Relaxed point defects in Nb4MnGaSi2 (I4/mcm)

Each is one defect in a periodic cell, named by the atoms that it adds and removes. Nearby atoms may have rearranged, and its site needn't be the most stable one. Unless it was free, the lattice is the bulk crystal's, which may come from another functional.

One Nb vacancy (Ga8Mn8Nb31Si16, net moment 0.3 μB), relaxed in r2SCAN:
63
Lattice="0 0 -9.9598 -10.0034 0 0 0 10.0034 0" pbc="T T T"
Ga -9.965 0.076 -8.749
Ga -5.048 4.978 -8.735
Mn -0.027 5.011 -8.699
Mn -4.965 9.985 -8.714
Nb -7.755 0.842 -7.5
Si -3.439 1.535 -7.457
Nb -0.777 2.279 -7.523
Nb -5.814 2.756 -7.494
Nb -2.769 4.184 -7.491
Nb -7.244 5.824 -7.489
Si -1.552 6.554 -7.473
Nb -4.185 7.226 -7.48
Nb -9.194 7.786 -7.478
Si -6.545 8.471 -7.456
Nb -2.212 9.179 -7.472
Si -8.447 3.477 -7.393
Ga -9.997 0.023 -6.237
Mn -5.002 0.01 -6.223
Ga -5.008 4.999 -6.234
Mn -0.015 5.032 -6.218
Nb -2.23 0.832 -4.98
Si -6.557 1.553 -4.98
Nb -9.212 2.269 -4.98
Nb -4.201 2.771 -4.98
Si -1.56 3.472 -4.98
Nb -7.246 4.202 -4.98
Nb -2.775 5.825 -4.98
Si -8.468 6.564 -4.98
Nb -5.829 7.239 -4.98
Nb -0.823 7.793 -4.98
Si -3.464 8.468 -4.98
Nb -7.776 9.204 -4.98
Ga -9.997 0.023 -3.723
Mn -5.002 0.01 -3.736
Ga -5.008 4.999 -3.725
Mn -0.015 5.032 -3.741
Si -8.447 3.477 -2.567
Nb -7.755 0.842 -2.46
Si -3.439 1.535 -2.503
Nb -5.814 2.756 -2.466
Nb -2.769 4.184 -2.469
Nb -7.244 5.824 -2.471
Si -1.552 6.554 -2.487
Nb -4.185 7.226 -2.48
Nb -9.194 7.786 -2.482
Si -6.545 8.471 -2.504
Nb -2.212 9.179 -2.488
Nb -0.777 2.279 -2.437
Mn -0.027 5.011 -1.261
Ga -9.965 0.076 -1.211
Ga -5.048 4.978 -1.225
Mn -4.965 9.985 -1.246
Nb -2.24 0.808 0
Si -6.517 1.479 0
Nb -4.156 2.77 0
Si -1.475 3.452 0
Nb -7.346 4.052 0
Nb -2.787 5.807 0
Si -8.47 6.495 0
Nb -5.83 7.213 0
Nb -0.802 7.8 0
Si -3.447 8.445 0
Nb -7.76 9.122 0

One Mn vacancy (Ga8Mn7Nb32Si16, net moment 0.8 μB), relaxed in r2SCAN:
63
Lattice="0 0 -9.9598 -10.0034 0 0 0 10.0034 0" pbc="T T T"
Si -6.537 1.535 -9.953
Si -3.467 8.469 -9.953
Si -1.547 3.455 -9.864
Si -8.457 6.548 -9.864
Mn -5.002 0 -8.715
Ga 0 0 -8.715
Ga -5.002 5.002 -8.715
Si -8.457 3.455 -7.566
Si -1.547 6.548 -7.566
Nb -7.769 0.818 -7.461
Si -3.467 1.535 -7.477
Nb -0.83 2.211 -7.464
Nb -5.819 2.767 -7.461
Nb -2.791 4.171 -7.464
Nb -7.213 5.832 -7.464
Nb -4.184 7.236 -7.461
Nb -9.173 7.793 -7.464
Si -6.537 8.469 -7.477
Nb -2.235 9.186 -7.461
Mn 0 5.002 -6.385
Mn -5.002 0 -6.224
Ga 0 0 -6.222
Ga -5.002 5.002 -6.222
Nb -2.231 0.82 -4.977
Si -6.541 1.54 -4.981
Nb -9.178 2.23 -4.985
Nb -4.182 2.77 -4.977
Si -1.537 3.465 -4.999
Nb -7.232 4.177 -4.985
Nb -2.772 5.827 -4.985
Si -8.467 6.539 -4.999
Nb -5.821 7.233 -4.977
Nb -0.825 7.773 -4.985
Si -3.462 8.464 -4.981
Nb -7.772 9.184 -4.977
Mn -5.002 0 -3.735
Ga 0 0 -3.735
Ga -5.002 5.002 -3.735
Mn 0 5.002 -3.735
Nb -7.772 0.82 -2.493
Si -3.462 1.54 -2.489
Nb -0.825 2.23 -2.485
Nb -5.821 2.77 -2.493
Si -8.467 3.465 -2.47
Nb -2.772 4.177 -2.485
Nb -7.232 5.827 -2.485
Si -1.537 6.539 -2.47
Nb -4.182 7.233 -2.493
Nb -9.178 7.773 -2.485
Si -6.541 8.464 -2.489
Nb -2.231 9.184 -2.493
Mn -5.002 0 -1.246
Ga 0 0 -1.248
Ga -5.002 5.002 -1.248
Mn 0 5.002 -1.085
Nb -2.235 0.818 -0.009
Nb -9.173 2.211 -0.006
Nb -4.184 2.767 -0.009
Nb -7.213 4.171 -0.006
Nb -2.791 5.832 -0.006
Nb -5.819 7.236 -0.009
Nb -0.83 7.793 -0.006
Nb -7.769 9.186 -0.009

One Ga vacancy (Ga7Mn8Nb32Si16), relaxed in r2SCAN:
63
Lattice="0 0 -9.9598 -10.0034 0 0 0 10.0034 0" pbc="T T T"
Nb -4.164 2.76 -9.956
Nb -7.243 4.164 -9.956
Nb -2.76 5.839 -9.956
Nb -5.839 7.243 -9.956
Nb -2.185 0.809 -9.894
Nb -9.195 2.186 -9.894
Nb -0.808 7.817 -9.894
Nb -7.818 9.194 -9.894
Mn -5.002 0 -8.715
Ga -5.002 5.002 -8.715
Mn 0 5.002 -8.715
Nb -7.818 0.809 -7.536
Si -3.47 1.528 -7.462
Nb -0.808 2.186 -7.535
Nb -5.839 2.76 -7.474
Si -8.475 3.47 -7.463
Nb -2.76 4.164 -7.474
Nb -7.243 5.839 -7.474
Si -1.529 6.533 -7.463
Nb -4.164 7.243 -7.474
Nb -9.195 7.817 -7.535
Si -6.534 8.475 -7.462
Nb -2.185 9.194 -7.536
Ga 0 0 -6.315
Mn -5.002 0 -6.227
Ga -5.002 5.002 -6.235
Mn 0 5.002 -6.227
Nb -2.224 0.819 -4.993
Si -6.554 1.538 -4.984
Nb -9.185 2.224 -4.994
Nb -4.186 2.761 -4.987
Si -1.538 3.45 -4.983
Nb -7.242 4.186 -4.987
Nb -2.761 5.817 -4.987
Si -8.465 6.554 -4.983
Nb -5.817 7.242 -4.987
Nb -0.819 7.78 -4.994
Si -3.45 8.465 -4.984
Nb -7.78 9.185 -4.993
Mn -5.002 0 -3.735
Ga 0 0 -3.735
Ga -5.002 5.002 -3.735
Mn 0 5.002 -3.735
Nb -7.78 0.819 -2.477
Si -3.45 1.538 -2.486
Nb -0.819 2.224 -2.476
Nb -5.817 2.761 -2.483
Si -8.465 3.45 -2.486
Nb -2.761 4.186 -2.483
Nb -7.242 5.817 -2.483
Si -1.538 6.554 -2.486
Nb -4.186 7.242 -2.483
Nb -9.185 7.78 -2.476
Si -6.554 8.465 -2.486
Nb -2.224 9.185 -2.477
Mn -5.002 0 -1.243
Ga 0 0 -1.155
Ga -5.002 5.002 -1.235
Mn 0 5.002 -1.243
Si -6.534 1.528 -0.007
Si -1.529 3.47 -0.007
Si -8.475 6.533 -0.007
Si -3.47 8.475 -0.007

One Si vacancy (Ga8Mn8Nb32Si15, net moment 0.4 μB), relaxed in r2SCAN:
63
Lattice="0 0 -9.9598 -10.0034 0 0 0 10.0034 0" pbc="T T T"
Mn -9.995 5.01 -8.711
Ga -5.003 5 -8.719
Mn -5.007 9.998 -8.716
Ga -0.002 10.002 -8.719
Nb -7.775 0.814 -7.463
Si -3.47 1.532 -7.467
Nb -0.824 2.23 -7.471
Nb -5.835 2.766 -7.485
Si -8.463 3.466 -7.475
Nb -2.772 4.178 -7.471
Si -1.536 6.542 -7.475
Nb -4.188 7.23 -7.463
Si -6.559 8.446 -7.511
Nb -2.236 9.17 -7.485
Nb -7.212 5.82 -7.442
Nb -9.185 7.793 -7.442
Ga -0.014 0.003 -6.223
Ga -4.998 4.988 -6.223
Mn -0.009 4.993 -6.222
Mn -5.016 9.989 -6.227
Nb -2.242 0.81 -4.98
Si -6.55 1.531 -4.98
Nb -9.189 2.228 -4.98
Nb -4.192 2.759 -4.98
Si -1.55 3.452 -4.98
Nb -7.245 4.174 -4.98
Nb -2.773 5.816 -4.98
Si -8.473 6.532 -4.98
Nb -5.831 7.223 -4.98
Nb -0.828 7.76 -4.98
Si -3.471 8.456 -4.98
Nb -7.782 9.174 -4.98
Ga -0.014 0.003 -3.737
Ga -4.998 4.988 -3.737
Mn -0.009 4.993 -3.738
Mn -5.016 9.989 -3.733
Nb -7.775 0.814 -2.496
Si -3.47 1.532 -2.493
Nb -0.824 2.23 -2.489
Nb -5.835 2.766 -2.475
Si -8.463 3.466 -2.485
Nb -2.772 4.178 -2.489
Nb -7.212 5.82 -2.518
Si -1.536 6.542 -2.485
Nb -4.188 7.23 -2.496
Nb -9.185 7.793 -2.518
Nb -2.236 9.17 -2.475
Si -6.559 8.446 -2.448
Mn -9.995 5.01 -1.249
Ga -5.003 5 -1.24
Mn -5.007 9.998 -1.244
Ga -0.002 10.002 -1.24
Nb -2.235 0.816 0
Si -6.552 1.555 0
Nb -9.166 2.252 0
Nb -4.186 2.767 0
Si -1.543 3.459 0
Nb -7.3 4.294 0
Nb -2.75 5.839 0
Nb -5.831 7.225 0
Nb -0.708 7.705 0
Si -3.447 8.454 0
Nb -7.781 9.174 0
